Relaxed surfaces of MnFe2O4 (Imma)

Miller indices refer to the conventional cell with roughly a = 6.0 Å, b = 6.1 Å, c = 8.5 Å. A slab's termination, or an adsorbate's site, needn't be the most stable one. Unless it was free, the lattice is the bulk crystal's, which may come from another functional.

A (001) slab (12 Fe, 6 Mn and 24 O atoms, net moment 28 μB), relaxed in r2SCAN+U with the first 14 atoms held:
42
Lattice="5.987 0 0 0 6.011 0 0 0 26.1842" pbc="T T F"
O 4.49 1.514 11.404
O 4.49 4.497 11.404
Mn 0 3.006 11.518
Mn 2.993 3.006 11.518
O 1.497 1.514 11.633
O 1.497 4.497 11.633
Fe 4.49 0 12.52
O 0.093 0 13.632
O 2.9 0 13.632
Fe 1.497 1.503 13.65
O 0.093 3.006 13.668
O 2.9 3.006 13.668
Fe 1.497 4.508 13.65
Fe 4.49 3.006 14.781
Mn 0.017 0 7.342
Mn 2.977 0 7.342
O 1.497 1.299 7.301
O 1.497 4.712 7.301
O 4.49 1.215 7.412
O 4.49 4.796 7.412
Fe 1.497 3.005 8.204
O 3.083 3.005 9.323
O 5.898 3.005 9.323
Fe 4.49 1.502 9.38
Fe 4.49 4.509 9.38
O 3.082 0 9.466
O 5.898 0 9.466
Fe 1.497 6.01 10.533
O 1.505 1.487 15.705
O 1.485 4.532 15.665
Mn 5.984 0.034 15.812
Mn 3.015 0.051 15.815
O 4.5 1.505 15.861
O 4.488 4.529 15.888
Fe 1.449 3.005 16.805
Fe 4.521 4.412 17.818
Fe 4.71 1.441 17.988
O 5.873 3.006 17.951
O 3.318 0.074 18.068
O 2.829 3.46 18.092
O 5.961 5.755 18.13
Fe 1.721 5.157 18.53

A (110) slab (24 Fe, 12 Mn and 48 O atoms, net moment 56 μB), relaxed in r2SCAN+U:
84
Lattice="8.4839 0 0 0 8.5273 0 0 0 27.0057" pbc="T T F"
O 2.393 2.04 7.986
Fe 1.327 3.518 7.959
O 8.224 4.47 8.079
O 6.259 2.316 8.219
O 4.37 4.166 8.197
Mn 6.298 4.27 8.227
O 1.909 6.343 8.192
O 8.476 8.406 8.214
Mn 2.107 8.459 8.16
Fe 4.315 2.158 8.434
O 6.459 6.166 8.376
Fe 8.439 6.511 8.399
O 4.163 0.202 8.491
Fe 7.328 1.023 9.175
Fe 3.204 5.342 9.156
O 2.029 4.115 10.095
Mn 4.197 0.004 10.322
O 2.186 0.051 10.335
Fe 6.27 6.37 10.308
O 6.224 8.413 10.301
Fe 2.092 2.07 10.352
O 4.222 2.145 10.384
O 8.412 2.093 10.362
Mn 8.39 4.238 10.371
O 6.324 4.356 10.366
O 4.247 6.378 10.392
O 8.37 6.414 10.361
Fe 1.069 7.501 11.423
Fe 5.304 3.248 11.466
O 4.214 8.419 12.304
O 8.46 0.101 12.448
Fe 0.005 2.093 12.402
Mn 2.087 4.243 12.402
Fe 4.194 6.368 12.441
O 6.242 6.356 12.394
Mn 6.362 8.508 12.416
O 2.009 2.124 12.478
O 8.462 4.131 12.454
O 4.181 4.365 12.473
O 2.167 6.365 12.496
O 6.422 2.143 12.561
Fe 3.157 1.004 13.491
Fe 7.388 5.267 13.515
O 4.123 6.407 14.445
O 6.364 0.102 14.532
O 8.378 2.101 14.509
O 0.053 6.388 14.528
O 4.303 2.092 14.612
Fe 6.351 2.105 14.565
Mn 4.183 4.245 14.59
O 2.085 4.364 14.558
Fe 2.057 6.356 14.604
O 2.084 8.395 14.551
Mn 8.459 8.507 14.604
O 6.332 4.155 14.702
Fe 5.242 7.511 15.54
Fe 0.992 3.237 15.582
O 4.221 0.092 16.64
O 6.299 2.114 16.613
O 2.175 2.15 16.645
O 2.133 6.356 16.643
O 6.323 6.409 16.621
Mn 2.155 8.502 16.635
Fe 4.275 2.107 16.698
O 4.322 4.149 16.704
Mn 6.348 4.268 16.684
O 8.36 4.315 16.671
Fe 8.454 6.334 16.654
O 0.033 8.379 16.911
Fe 7.342 1.078 17.85
Fe 3.218 5.287 17.831
O 6.383 4.466 18.515
O 4.086 1.903 18.63
Fe 2.106 2.247 18.607
Fe 6.23 6.422 18.571
Mn 4.247 0.006 18.778
O 0.152 2.079 18.814
O 2.069 4.142 18.792
Mn 8.438 4.196 18.846
O 4.287 6.579 18.787
O 6.176 8.429 18.809
O 2.321 0.206 18.926
O 8.153 6.304 19.02
Fe 0.734 7.782 19.046

A (121) slab (16 Fe, 8 Mn and 32 O atoms, net moment 38 μB), relaxed in r2SCAN+U with the first 23 atoms held:
56
Lattice="6.0144 0 0 2.9731 9.9799 0 0 0 23.9515" pbc="T T F"
O 6.034 9.916 10.296
O 8.921 9.955 10.25
O 4.52 4.994 10.41
O 7.392 5.073 10.365
Fe 1.412 3.218 10.674
Mn 4.47 1.362 10.975
Mn 2.949 6.352 10.975
Fe 5.956 6.352 10.975
Fe 4.486 9.486 11.275
O 7.393 7.71 11.539
O 4.521 7.631 11.584
O 2.992 2.749 11.699
O 5.879 2.788 11.653
Fe 4.454 4.084 12.253
O 5.917 5.419 12.807
O 4.388 0.537 12.921
O 3.03 5.38 12.853
O 1.516 0.458 12.966
Fe 7.396 8.662 13.231
Fe 2.953 1.816 13.531
Mn 5.96 1.816 13.531
Mn 4.439 6.806 13.531
Fe 1.482 4.95 13.831
Fe 1.44 3.451 7.597
O 5.985 4.598 7.624
O 2.943 4.557 7.702
O 4.457 9.831 7.735
O 7.418 9.704 7.981
Mn 7.468 5.94 8.336
Mn 2.993 0.897 8.414
Fe 4.447 8.025 8.402
Fe 5.986 0.763 8.484
Fe 4.492 4.142 8.637
O 4.51 2.17 8.827
O 1.482 2.129 8.991
O 2.793 7.347 9.026
O 6.038 7.264 9.137
Fe 7.423 8.591 9.696
O 4.409 3.133 14.02
O 1.499 3.077 14.05
O 2.972 8.225 14.199
O 5.856 8.226 14.164
Fe 4.466 9.526 14.895
O 2.819 0.973 15.399
O 7.434 6.075 15.368
O 6.192 0.9 15.517
O 4.461 5.955 15.576
Fe 4.447 3.962 15.853
Fe 2.862 7.273 15.949
Mn 5.955 7.157 16.036
Fe 4.478 0.206 16.124
Mn 1.456 2.396 16.13
O 6.043 3.425 16.548
O 4.482 8.323 16.459
O 2.863 3.436 16.594
O 7.4 8.32 16.647

A (100) slab (16 Fe, 8 Mn and 32 O atoms, net moment 36 μB), relaxed in r2SCAN+U:
56
Lattice="5.987 0 0 0 8.5273 0 0 0 26.3246" pbc="T T F"
O 4.61 0.184 7.193
Fe 4.601 2.006 7.32
O 4.603 4.12 7.467
Fe 4.583 7.484 8.514
O 3.115 2.409 8.712
Mn 0.01 4.349 8.709
Mn 3.174 4.347 8.679
O 0.087 6.261 8.733
O 3.101 6.253 8.718
O 0.062 2.41 8.762
Fe 1.594 1.338 9.088
O 1.606 4.398 9.856
Fe 1.596 6.43 9.957
O 4.581 0.113 10.08
Fe 4.557 2.117 10.167
O 4.554 4.168 10.239
O 1.683 8.368 10.252
O 3.131 1.954 11.61
Fe 1.473 3.222 11.551
O 0.197 6.303 11.633
Mn 0.013 8.444 11.637
O 5.896 2.07 11.679
Fe 4.552 5.32 11.705
O 2.975 6.458 11.663
Mn 3.057 8.473 11.656
O 4.374 0.054 13.037
Fe 4.476 2.099 13.129
O 4.493 4.117 13.144
Fe 1.527 6.364 13.134
O 1.511 8.381 13.119
O 1.631 4.318 13.224
Fe 1.453 1.056 14.558
O 5.807 2.039 14.629
O 3.03 2.192 14.599
Mn 0.005 4.18 14.624
Mn 2.948 4.209 14.605
O 0.108 6.333 14.583
O 2.873 6.219 14.652
Fe 4.531 7.486 14.711
O 4.322 4.104 16.009
O 1.449 8.431 16.024
Fe 1.447 6.38 16.095
O 1.424 4.376 16.181
Fe 4.408 2.166 16.305
O 4.398 0.134 16.406
Fe 4.41 5.601 17.175
O 2.903 1.989 17.544
O 5.917 1.997 17.529
O 5.942 6.673 17.499
Mn 0.007 0.085 17.553
Mn 2.83 0.083 17.583
O 2.89 6.673 17.551
Fe 1.421 3.22 17.747
O 1.401 8.383 18.795
Fe 1.403 6.27 18.942
O 1.394 4.448 19.068

A (110) slab (24 Fe, 12 Mn and 48 O atoms, net moment 60 μB), relaxed in r2SCAN+U:
84
Lattice="6.0144 0 0 -0.0614 12.0286 0 0 0 27.1381" pbc="T T F"
O 1.528 1.798 7.108
Mn 2.981 3.073 7.233
O 1.494 4.338 7.204
O 4.448 1.823 7.338
Fe 0.041 3.039 7.389
O 4.432 4.323 7.459
Fe 1.5 0.423 8.419
Fe 1.383 5.718 8.501
O 5.844 0.011 9.235
Fe 4.489 1.453 9.273
Mn 4.395 4.51 9.341
O 5.663 6.018 9.311
O 3.04 8.918 9.274
Mn 4.453 10.42 9.253
O 3.096 0.018 9.397
O 5.983 2.932 9.367
O 3.116 3.02 9.408
O 5.846 8.871 9.39
O 2.983 6.112 9.478
Fe 4.409 7.601 9.513
Fe 1.471 8.951 10.317
Fe 1.535 2.959 10.459
O 4.38 4.566 11.326
O 1.564 1.369 11.446
O 4.442 1.427 11.381
O 4.37 10.567 11.424
Fe 2.952 11.964 11.428
Mn 5.945 11.971 11.386
O 1.499 4.543 11.548
Fe 2.92 6.02 11.482
Mn 5.941 6.004 11.473
O 1.495 7.415 11.468
O 4.361 7.465 11.49
O 1.502 10.519 11.495
Fe 4.433 3.001 12.457
Fe 4.386 9.072 12.557
Mn 1.476 1.455 13.549
O 2.896 3.057 13.545
O 2.917 5.916 13.532
O 0.004 11.914 13.525
O 2.885 11.925 13.483
O -0.016 3.045 13.606
Fe 1.451 4.481 13.569
O 0.005 5.904 13.593
Mn 1.425 7.506 13.589
O 2.836 9.075 13.613
Fe 1.42 10.495 13.569
O -0.046 9.065 13.655
Fe 4.468 11.918 14.581
Fe 4.483 5.96 14.681
O 4.555 1.496 15.648
O 1.403 4.418 15.59
O 1.338 10.471 15.643
O 1.406 1.546 15.671
Fe 5.996 2.941 15.656
Mn 2.974 2.957 15.665
O 1.337 7.592 15.692
Fe 5.902 9.026 15.71
O 4.484 10.423 15.714
O 4.536 4.395 15.812
O 4.473 7.534 15.757
Mn 2.909 9.018 15.752
Fe 1.366 6.003 16.679
Fe 1.43 0.01 16.821
Fe 4.507 1.36 17.625
O 3.069 0.09 17.748
O 5.933 2.849 17.66
O 5.8 5.941 17.73
O 5.819 8.943 17.741
O 3.253 2.943 17.827
Mn 4.521 4.451 17.797
O 2.932 6.029 17.771
O 5.875 0.043 17.864
Fe 4.426 7.508 17.865
O 3.071 8.951 17.904
Mn 4.402 10.57 17.886
Fe 1.518 3.243 18.637
Fe 1.401 8.538 18.719
O 4.483 4.638 19.679
Fe 2.86 5.922 19.749
O 4.468 7.138 19.8
O 1.407 4.623 19.934
Mn 5.935 5.888 19.906
O 1.373 7.163 20.03
